Relaxed structures: P63/mmc PtSn(10-11) on P63/mmc PdTe(10-11)

1 cell of PtSn(10-11) on 1 of PdTe(10-11), with [1-210] along [1-210]; the film is strained by +3.4% and +1.0% in the plane and −1.7% along its normal. The learned potential PET-MAD placed the film on the substrate, for up to three pairs of terminations. DFT then relaxed up to 6 Å on each side of the interface, with the rest of the substrate held and the rest of the film rigid, and the same atoms of each slab alone.

The interface (8 Pd, 8 Pt, 8 Sn and 8 Te atoms), relaxed in r2SCAN+rVV10:
32
Lattice="4.1701 0 0 -2.085 6.7549 0 0 0 35.84" pbc="T T F"
Te 2.08 1.889 7.069
Pd -0.002 3.632 7.541
Te 2.081 5.315 7.571
Pd -0.006 1.063 8.81
Te 0.001 3.468 10.233
Pd 2.084 5.323 10.332
Te 2.083 0.447 10.575
Pd 2.085 2.893 11.901
Te 2.088 5.453 13.085
Pd 2.075 0.499 13.454
Te -0.012 2.285 13.682
Pd 0.012 4.755 14.765
Te 2.1 0.579 16.266
Te 2.095 4.226 16.64
Pd -0.001 2.471 16.651
Pd 2.101 6.66 17.866
Pt 0.016 4.489 18.614
Sn 0.013 2.009 19.599
Pt 2.098 0.134 19.89
Sn 2.098 5.029 20.207
Pt 2.095 2.468 21.353
Sn 0.022 6.672 22.558
Pt 2.103 4.834 22.86
Sn 0.013 2.979 23.028
Pt 0.026 0.454 24.287
Sn 2.109 4.674 25.536
Pt 0.026 2.819 25.725
Sn 2.113 0.959 25.97
Pt 0.02 5.073 27.314
Sn 0.023 2.591 28.463
Pt 2.109 0.914 28.583
Sn 2.108 5.929 28.79

The slab of P63/mmc PdTe(10-11) alone (8 Pd and 8 Te atoms), relaxed in r2SCAN+rVV10:
16
Lattice="4.1701 0 0 -2.085 6.7549 0 0 0 24" pbc="T T F"
Te 2.08 1.889 6.797
Pd -0.002 3.632 7.269
Te 2.081 5.315 7.299
Pd -0.006 1.063 8.538
Te 0.001 3.468 9.961
Pd 2.084 5.323 10.059
Te 2.083 0.447 10.303
Pd 2.085 2.893 11.629
Te 2.088 5.413 12.93
Pd 2.081 0.484 13.116
Te -0.005 2.434 13.344
Pd 0.017 4.841 14.706
Te 2.093 0.693 15.795
Pd 0.01 2.309 16.246
Pd 2.092 6.045 16.323
Te 2.095 3.679 17.22

The strained slab of P63/mmc PtSn(10-11) alone (8 Pt and 8 Sn atoms), relaxed in r2SCAN+rVV10:
16
Lattice="4.1701 0 0 -2.085 6.7549 0 0 0 23.04" pbc="T T F"
Pt 0.004 4.271 6.559
Sn 0.014 1.817 7.327
Pt 2.099 0.063 7.642
Sn 2.091 5.008 7.871
Pt 2.094 2.413 9.113
Sn 0.013 6.661 10.299
Pt 2.103 4.827 10.536
Sn 0.011 2.971 10.746
Pt 0.013 0.419 12.006
Sn 2.096 4.639 13.255
Pt 0.013 2.784 13.444
Sn 2.1 0.925 13.689
Pt 0.007 5.038 15.033
Sn 0.01 2.557 16.182
Pt 2.096 0.88 16.302
Sn 2.095 5.894 16.509

The interface (8 Pd, 8 Pt, 8 Sn and 8 Te atoms), relaxed in r2SCAN+rVV10:
32
Lattice="4.1701 0 0 -2.085 6.7549 0 0 0 35.84" pbc="T T F"
Te 2.08 1.889 6.804
Pd -0.002 3.632 7.275
Te 2.081 5.315 7.305
Pd -0.006 1.063 8.545
Te 0.001 3.468 9.968
Pd 2.084 5.323 10.066
Te 2.083 0.447 10.309
Pd 2.085 2.893 11.635
Te 2.087 5.42 12.877
Pd 2.09 0.455 13.132
Te -0.004 2.329 13.359
Pd -0.006 4.798 14.664
Te 2.09 0.545 15.97
Pd -0.001 2.392 16.249
Te 2.084 4.182 16.452
Pd -2.081 6.751 17.774
Sn 0.007 2.482 18.96
Pt 2.102 4.331 19.176
Sn 0.009 6.169 19.416
Pt 2.087 1.967 20.64
Sn 2.081 4.556 21.849
Pt -0.003 6.402 22.125
Sn 0.001 1.493 22.334
Pt -0.003 4.029 23.546
Sn -0.006 6.582 24.811
Pt -0.006 1.67 25.027
Sn 2.08 3.521 25.26
Pt 2.078 6.051 26.476
Sn -0.009 1.888 27.713
Pt 2.079 3.689 27.917
Sn -0.005 5.439 28.276
Pt 2.076 1.143 29.053

The strained slab of P63/mmc PtSn(10-11) alone (8 Pt and 8 Sn atoms), relaxed in r2SCAN+rVV10:
16
Lattice="4.1701 0 0 -2.085 6.7549 0 0 0 23.04" pbc="T T F"
Sn 0.003 2.761 6.496
Pt 2.104 4.51 6.746
Sn 0.013 6.206 6.844
Pt 2.08 1.951 8.014
Sn 2.085 4.573 9.348
Pt -0.002 6.413 9.582
Sn -0.004 1.5 9.785
Pt -0.001 4.053 11.04
Sn -0.001 6.606 12.281
Pt -0.001 1.694 12.497
Sn 2.085 3.545 12.73
Pt 2.083 6.075 13.946
Sn -0.004 1.912 15.183
Pt 2.084 3.713 15.388
Sn 0 5.463 15.746
Pt 2.081 1.167 16.523

The interface (8 Pd, 8 Pt, 8 Sn and 8 Te atoms), relaxed in r2SCAN+rVV10:
32
Lattice="4.1701 0 0 -2.085 6.7549 0 0 0 35.84" pbc="T T F"
Pd -0.006 6 6.894
Te 2.085 1.748 7.548
Pd 0.001 3.429 7.976
Te 2.082 5.199 8.194
Pd -0.007 1.02 9.411
Te 0 3.455 10.799
Pd 2.084 5.342 10.979
Te 2.082 0.413 11.224
Pd 2.085 2.893 12.492
Te 2.096 5.385 13.765
Pd 2.088 0.45 14.01
Te 0.003 2.322 14.249
Pd 0.022 4.795 15.531
Te 2.112 0.553 16.851
Pd 0.032 2.426 17.13
Te 2.116 4.246 17.319
Pt 0.031 0.042 18.663
Sn 0.045 2.514 19.855
Pt 2.13 4.365 20.034
Sn 0.034 6.254 20.308
Pt 2.129 2.064 21.565
Sn 2.124 4.627 22.73
Pt 0.039 6.453 23.003
Sn 0.041 1.546 23.217
Pt 0.04 4.094 24.454
Sn 0.038 6.629 25.703
Pt 0.04 1.729 25.892
Sn 2.127 3.588 26.136
Pt 2.119 6.23 27.48
Sn 0.037 1.956 28.629
Pt 2.123 3.633 28.749
Sn 0.037 5.374 28.957

The slab of P63/mmc PdTe(10-11) alone (8 Pd and 8 Te atoms), relaxed in r2SCAN+rVV10:
16
Lattice="4.1701 0 0 -2.085 6.7549 0 0 0 24" pbc="T T F"
Pd -0.006 6 6.779
Te 2.085 1.748 7.433
Pd 0.001 3.429 7.861
Te 2.082 5.199 8.079
Pd -0.007 1.02 9.296
Te 0 3.455 10.684
Pd 2.084 5.342 10.864
Te 2.082 0.413 11.109
Pd 2.085 2.893 12.377
Te 2.091 5.387 13.669
Pd 2.08 0.495 13.967
Te -0.007 2.357 14.052
Pd 0.007 4.768 15.451
Te 2.098 0.518 16.727
Pd 0.014 2.189 16.73
Te 2.102 3.921 17.204
